Relaxed structures: Immm Ti3B4(001) on R-3m RbLaO2(10-14)

11 cells of Ti3B4(001) on 4 of RbLaO2(10-14), with [120] along [1-210]; the film is strained by +3.9% and +2.7% in the plane and −1.1% along its normal. The learned potential PET-MAD placed the film on the substrate, for up to three pairs of terminations. DFT then relaxed up to 6 Å on each side of the interface, with the rest of the substrate held and the rest of the film rigid, and the same atoms of each slab alone.

The interface (88 B, 28 La, 56 O, 28 Rb and 66 Ti atoms), relaxed in r2SCAN+rVV10:
266
Lattice="-7.4447 0 0 -3.7224 -15.5688 0 0 0 44.8" pbc="T T F"
Rb -7.441 -10.666 7.006
Rb -3.719 -10.666 7.006
Rb -7.441 -2.881 7.006
Rb -3.719 -2.881 7.006
O -9.307 -8.293 7.208
O -5.585 -8.293 7.208
O -5.585 -0.509 7.208
O -1.862 -0.509 7.208
La -7.446 -14.626 7.324
La -3.724 -14.626 7.324
La -7.446 -6.841 7.324
La -3.724 -6.841 7.324
O -9.306 -12.958 7.506
O -5.584 -12.958 7.506
O -5.584 -5.174 7.506
O -1.861 -5.174 7.506
O -7.442 -14.351 9.648
O -3.72 -14.351 9.648
O -7.442 -6.566 9.648
O -3.72 -6.566 9.648
La -9.309 -12.728 9.874
La -5.586 -12.728 9.874
Rb -9.303 -8.913 9.942
Rb -5.58 -8.913 9.942
La -5.586 -4.944 9.874
La -1.864 -4.944 9.874
Rb -5.58 -1.128 9.942
Rb -1.858 -1.128 9.942
O -7.444 -11.172 10.153
O -3.722 -11.172 10.153
O -7.444 -3.388 10.153
O -3.722 -3.388 10.153
O -9.306 -12.599 12.365
O -5.583 -12.599 12.365
O -5.583 -4.814 12.365
O -1.861 -4.814 12.365
Rb -7.445 -14.904 12.603
Rb -3.722 -14.904 12.603
La -7.445 -11.012 12.603
La -3.722 -11.012 12.603
Rb -7.445 -7.12 12.603
Rb -3.722 -7.12 12.603
La -7.445 -3.228 12.603
La -3.722 -3.228 12.603
O -9.306 -9.425 12.841
O -5.583 -9.425 12.841
O -5.583 -1.641 12.841
O -1.861 -1.641 12.841
O -7.445 -10.819 15.053
O -3.722 -10.819 15.053
O -7.445 -3.034 15.053
O -3.722 -3.034 15.053
Rb -9.306 -13.124 15.291
Rb -5.583 -13.124 15.291
La -9.306 -9.232 15.291
La -5.583 -9.232 15.291
Rb -5.583 -5.34 15.291
Rb -1.861 -5.34 15.291
La -5.583 -1.448 15.291
La -1.861 -1.448 15.291
O -7.445 -15.43 15.529
O -3.722 -15.43 15.529
O -7.445 -7.645 15.529
O -3.722 -7.645 15.529
O -9.306 -9.039 17.741
O -5.583 -9.039 17.741
O -5.583 -1.255 17.741
O -1.861 -1.255 17.741
La -7.445 -15.236 17.979
La -3.722 -15.236 17.979
Rb -7.445 -11.344 17.979
Rb -3.722 -11.344 17.979
La -7.445 -7.452 17.979
La -3.722 -7.452 17.979
Rb -7.445 -3.56 17.979
Rb -3.722 -3.56 17.979
O -9.306 -13.65 18.217
O -5.583 -13.65 18.217
O -5.583 -5.865 18.217
O -1.861 -5.865 18.217
O -3.702 -15.059 20.423
O -7.437 -15.043 20.423
O -7.439 -7.251 20.44
O -3.728 -7.255 20.433
La -5.57 -13.431 20.633
Rb -5.562 -9.567 20.583
La -1.877 -5.645 20.644
Rb -1.799 -1.786 20.644
La -9.299 -13.455 20.652
Rb -9.261 -9.568 20.666
La -5.58 -5.633 20.67
Rb -5.55 -1.765 20.684
O -7.461 -11.846 20.98
O -3.704 -11.782 20.995
O -3.706 -3.996 20.955
O -7.487 -4.068 21.053
O -5.523 -13.277 22.919
O -9.378 -13.284 23.023
O -1.941 -5.501 23.031
O -5.531 -5.363 22.979
La -3.762 -11.815 23.418
Rb -7.129 -8.103 23.422
Rb -3.409 -7.771 23.358
La -3.77 -3.874 23.446
Rb -7.05 -0.095 23.413
Rb -3.196 -0.101 23.39
La -7.496 -11.938 23.451
La -7.569 -4.264 23.515
O -9.059 -10.185 24.169
O -1.76 -2.668 24.207
O -5.032 -1.981 24.215
O -5.635 -10.707 24.338
Ti -8.927 -9.976 26.097
Ti -1.723 -2.764 26.148
Ti -4.888 -1.576 26.097
Ti -5.752 -11.216 26.217
Ti -7.132 -14.171 26.343
Ti -3.089 -5.73 26.338
Ti -4.118 -15.565 26.397
Ti -10.194 -12.828 26.351
Ti -4.491 -8.538 26.376
Ti -7.465 -7.055 26.376
Ti -6.135 -4.352 26.367
B -9.338 -14.916 26.943
B -7.982 -12.053 26.904
B -2.252 -7.821 26.941
B -3.926 -3.597 26.912
B -2.603 -0.722 26.932
B -4.959 -13.46 26.988
B -3.596 -10.663 26.964
B -6.679 -9.192 26.97
B -5.274 -6.423 27.026
B -8.351 -4.963 26.951
B -7.011 -2.162 26.959
B -7.347 -10.629 27.81
B -2.911 -9.237 27.839
B -7.689 -3.56 27.849
B -3.279 -2.153 27.793
B -6.291 -0.754 27.844
B -5.642 -14.885 27.882
B -8.662 -13.48 27.852
B -4.283 -12.057 27.862
B -5.971 -7.819 27.906
B -1.577 -6.396 27.867
B -4.595 -4.997 27.875
Ti -3.429 -14.188 28.75
Ti -6.476 -12.745 28.724
Ti -9.527 -11.359 28.709
Ti -5.128 -9.934 28.738
Ti -8.178 -8.523 28.72
Ti -2.414 -4.263 28.718
Ti -5.475 -2.874 28.706
Ti -1.069 -1.438 28.724
Ti -4.114 -0.041 28.711
Ti -3.763 -7.115 28.759
Ti -6.822 -5.685 28.756
B -5.645 -14.89 29.63
B -8.67 -13.476 29.614
B -4.28 -12.057 29.623
B -7.333 -10.641 29.601
B -2.917 -9.237 29.615
B -5.979 -7.817 29.646
B -1.577 -6.396 29.625
B -4.61 -4.98 29.63
B -7.673 -3.561 29.616
B -3.27 -2.155 29.59
B -6.3 -0.746 29.614
B -9.347 -14.896 30.531
B -4.96 -13.472 30.541
B -8.002 -12.056 30.528
B -3.598 -10.645 30.536
B -6.655 -9.234 30.542
B -2.245 -7.819 30.54
B -8.346 -4.977 30.54
B -3.938 -3.561 30.528
B -6.985 -2.154 30.532
B -2.594 -0.742 30.531
B -5.292 -6.399 30.552
Ti -7.157 -14.183 31.228
Ti -10.202 -12.768 31.228
Ti -5.803 -11.352 31.228
Ti -8.848 -9.937 31.228
Ti -4.449 -8.522 31.228
Ti -7.495 -7.106 31.228
Ti -3.096 -5.691 31.228
Ti -6.141 -4.276 31.228
Ti -1.742 -2.86 31.228
Ti -4.788 -1.445 31.228
Ti -0.389 -0.03 31.228
Ti -9.357 -14.892 33.008
Ti -4.958 -13.476 33.008
Ti -8.004 -12.061 33.008
Ti -3.605 -10.646 33.008
Ti -6.65 -9.23 33.008
Ti -2.251 -7.815 33.008
Ti -5.297 -6.399 33.008
Ti -8.342 -4.984 33.008
Ti -3.943 -3.569 33.008
Ti -6.989 -2.154 33.008
Ti -2.59 -0.738 33.008
B -7.157 -14.182 33.694
B -10.202 -12.767 33.694
B -5.803 -11.352 33.694
B -8.849 -9.937 33.694
B -4.45 -8.521 33.694
B -7.495 -7.106 33.694
B -3.096 -5.691 33.694
B -6.142 -4.275 33.694
B -1.742 -2.86 33.694
B -4.788 -1.444 33.694
B -0.389 -0.029 33.694
B -3.434 -14.182 34.602
B -6.48 -12.767 34.602
B -9.526 -11.351 34.602
B -5.126 -9.936 34.602
B -8.172 -8.521 34.602
B -3.773 -7.105 34.602
B -6.818 -5.69 34.602
B -2.419 -4.275 34.602
B -5.465 -2.859 34.602
B -1.066 -1.444 34.602
B -4.111 -0.029 34.602
Ti -5.634 -14.89 35.499
Ti -8.68 -13.475 35.499
Ti -4.28 -12.059 35.499
Ti -7.326 -10.644 35.499
Ti -2.927 -9.229 35.499
Ti -5.972 -7.813 35.499
Ti -1.573 -6.398 35.499
Ti -4.619 -4.982 35.499
Ti -7.664 -3.567 35.499
Ti -3.265 -2.152 35.499
Ti -6.311 -0.736 35.499
B -3.434 -14.18 36.354
B -6.479 -12.765 36.354
B -9.525 -11.35 36.354
B -5.126 -9.934 36.354
B -8.171 -8.519 36.354
B -3.772 -7.103 36.354
B -6.818 -5.688 36.354
B -2.419 -4.273 36.354
B -5.464 -2.857 36.354
B -1.065 -1.442 36.354
B -4.111 -0.027 36.354
B -7.156 -14.18 37.282
B -10.202 -12.765 37.282
B -5.803 -11.35 37.282
B -8.848 -9.934 37.282
B -4.449 -8.519 37.282
B -7.495 -7.104 37.282
B -3.096 -5.688 37.282
B -6.141 -4.273 37.282
B -1.742 -2.857 37.282
B -4.788 -1.442 37.282
B -0.389 -0.027 37.282
Ti -9.357 -14.889 37.889
Ti -4.958 -13.474 37.889
Ti -8.003 -12.058 37.889
Ti -3.604 -10.643 37.889
Ti -6.65 -9.228 37.889
Ti -2.25 -7.812 37.889
Ti -5.296 -6.397 37.889
Ti -8.342 -4.982 37.889
Ti -3.942 -3.566 37.889
Ti -6.988 -2.151 37.889
Ti -2.589 -0.736 37.889

The strained slab of Immm Ti3B4(001) alone (88 B and 66 Ti atoms), relaxed in r2SCAN+rVV10:
154
Lattice="-7.4447 0 0 -3.7224 -15.5688 0 0 0 25.6" pbc="T T F"
Ti -7.149 -14.182 6.998
Ti -10.194 -12.767 6.998
Ti -5.795 -11.352 6.998
Ti -8.841 -9.937 6.998
Ti -4.442 -8.521 6.998
Ti -7.487 -7.106 6.998
Ti -3.088 -5.69 6.998
Ti -6.134 -4.275 6.998
Ti -1.735 -2.86 6.998
Ti -4.78 -1.444 6.998
Ti -0.381 -0.029 6.998
B -9.348 -14.89 7.639
B -4.949 -13.475 7.639
B -7.995 -12.06 7.639
B -3.596 -10.644 7.639
B -6.641 -9.229 7.639
B -2.242 -7.814 7.639
B -5.288 -6.398 7.639
B -8.333 -4.983 7.639
B -3.934 -3.567 7.639
B -6.98 -2.152 7.639
B -2.58 -0.737 7.639
B -5.626 -14.89 8.542
B -8.672 -13.475 8.542
B -4.273 -12.06 8.542
B -7.318 -10.644 8.542
B -2.919 -9.229 8.542
B -5.965 -7.814 8.542
B -1.565 -6.398 8.542
B -4.611 -4.983 8.542
B -7.657 -3.567 8.542
B -3.257 -2.152 8.542
B -6.303 -0.737 8.542
Ti -3.426 -14.183 9.415
Ti -6.472 -12.767 9.415
Ti -9.518 -11.352 9.415
Ti -5.119 -9.937 9.415
Ti -8.164 -8.521 9.415
Ti -3.765 -7.106 9.415
Ti -6.81 -5.691 9.415
Ti -2.411 -4.275 9.415
Ti -5.457 -2.86 9.415
Ti -1.058 -1.445 9.415
Ti -4.103 -0.029 9.415
B -5.626 -14.89 10.309
B -8.672 -13.475 10.309
B -4.272 -12.06 10.309
B -7.318 -10.644 10.309
B -2.919 -9.229 10.309
B -5.964 -7.814 10.309
B -1.565 -6.398 10.309
B -4.611 -4.983 10.309
B -7.656 -3.568 10.309
B -3.257 -2.152 10.309
B -6.303 -0.737 10.309
B -9.348 -14.89 11.226
B -4.949 -13.475 11.226
B -7.995 -12.06 11.226
B -3.596 -10.644 11.226
B -6.641 -9.229 11.226
B -2.242 -7.814 11.226
B -5.288 -6.398 11.226
B -8.333 -4.983 11.226
B -3.934 -3.568 11.226
B -6.98 -2.152 11.226
B -2.58 -0.737 11.226
Ti -7.149 -14.183 11.911
Ti -10.194 -12.767 11.911
Ti -5.795 -11.352 11.911
Ti -8.841 -9.937 11.911
Ti -4.442 -8.521 11.911
Ti -7.487 -7.106 11.911
Ti -3.088 -5.691 11.911
Ti -6.134 -4.275 11.911
Ti -1.734 -2.86 11.911
Ti -4.78 -1.444 11.911
Ti -0.381 -0.029 11.911
Ti -9.35 -14.891 13.691
Ti -4.951 -13.476 13.691
Ti -7.996 -12.06 13.691
Ti -3.597 -10.645 13.691
Ti -6.643 -9.23 13.691
Ti -2.243 -7.814 13.691
Ti -5.289 -6.399 13.691
Ti -8.335 -4.984 13.691
Ti -3.935 -3.568 13.691
Ti -6.981 -2.153 13.691
Ti -2.582 -0.738 13.691
B -7.149 -14.182 14.377
B -10.195 -12.767 14.377
B -5.795 -11.351 14.377
B -8.841 -9.936 14.377
B -4.442 -8.521 14.377
B -7.487 -7.105 14.377
B -3.088 -5.69 14.377
B -6.134 -4.275 14.377
B -1.735 -2.859 14.377
B -4.78 -1.444 14.377
B -0.381 -0.029 14.377
B -3.427 -14.182 15.284
B -6.472 -12.766 15.284
B -9.518 -11.351 15.284
B -5.119 -9.936 15.284
B -8.164 -8.52 15.284
B -3.765 -7.105 15.284
B -6.811 -5.689 15.284
B -2.411 -4.274 15.284
B -5.457 -2.859 15.284
B -1.058 -1.444 15.284
B -4.103 -0.028 15.284
Ti -5.626 -14.889 16.182
Ti -8.672 -13.474 16.182
Ti -4.273 -12.059 16.182
Ti -7.318 -10.643 16.182
Ti -2.919 -9.228 16.182
Ti -5.965 -7.813 16.182
Ti -1.565 -6.397 16.182
Ti -4.611 -4.982 16.182
Ti -7.656 -3.567 16.182
Ti -3.257 -2.151 16.182
Ti -6.303 -0.736 16.182
B -3.426 -14.18 17.037
B -6.472 -12.764 17.037
B -9.517 -11.349 17.037
B -5.118 -9.934 17.037
B -8.164 -8.518 17.037
B -3.764 -7.103 17.037
B -6.81 -5.688 17.037
B -2.411 -4.272 17.037
B -5.456 -2.857 17.037
B -1.057 -1.442 17.037
B -4.103 -0.026 17.037
B -7.149 -14.18 17.965
B -10.194 -12.764 17.965
B -5.795 -11.349 17.965
B -8.841 -9.934 17.965
B -4.441 -8.518 17.965
B -7.487 -7.103 17.965
B -3.088 -5.688 17.965
B -6.133 -4.272 17.965
B -1.734 -2.857 17.965
B -4.78 -1.442 17.965
B -0.381 -0.026 17.965
Ti -9.349 -14.889 18.572
Ti -4.95 -13.473 18.572
Ti -7.995 -12.058 18.572
Ti -3.596 -10.643 18.572
Ti -6.642 -9.227 18.572
Ti -2.243 -7.812 18.572
Ti -5.288 -6.397 18.572
Ti -8.334 -4.981 18.572
Ti -3.935 -3.566 18.572
Ti -6.98 -2.151 18.572
Ti -2.581 -0.735 18.572
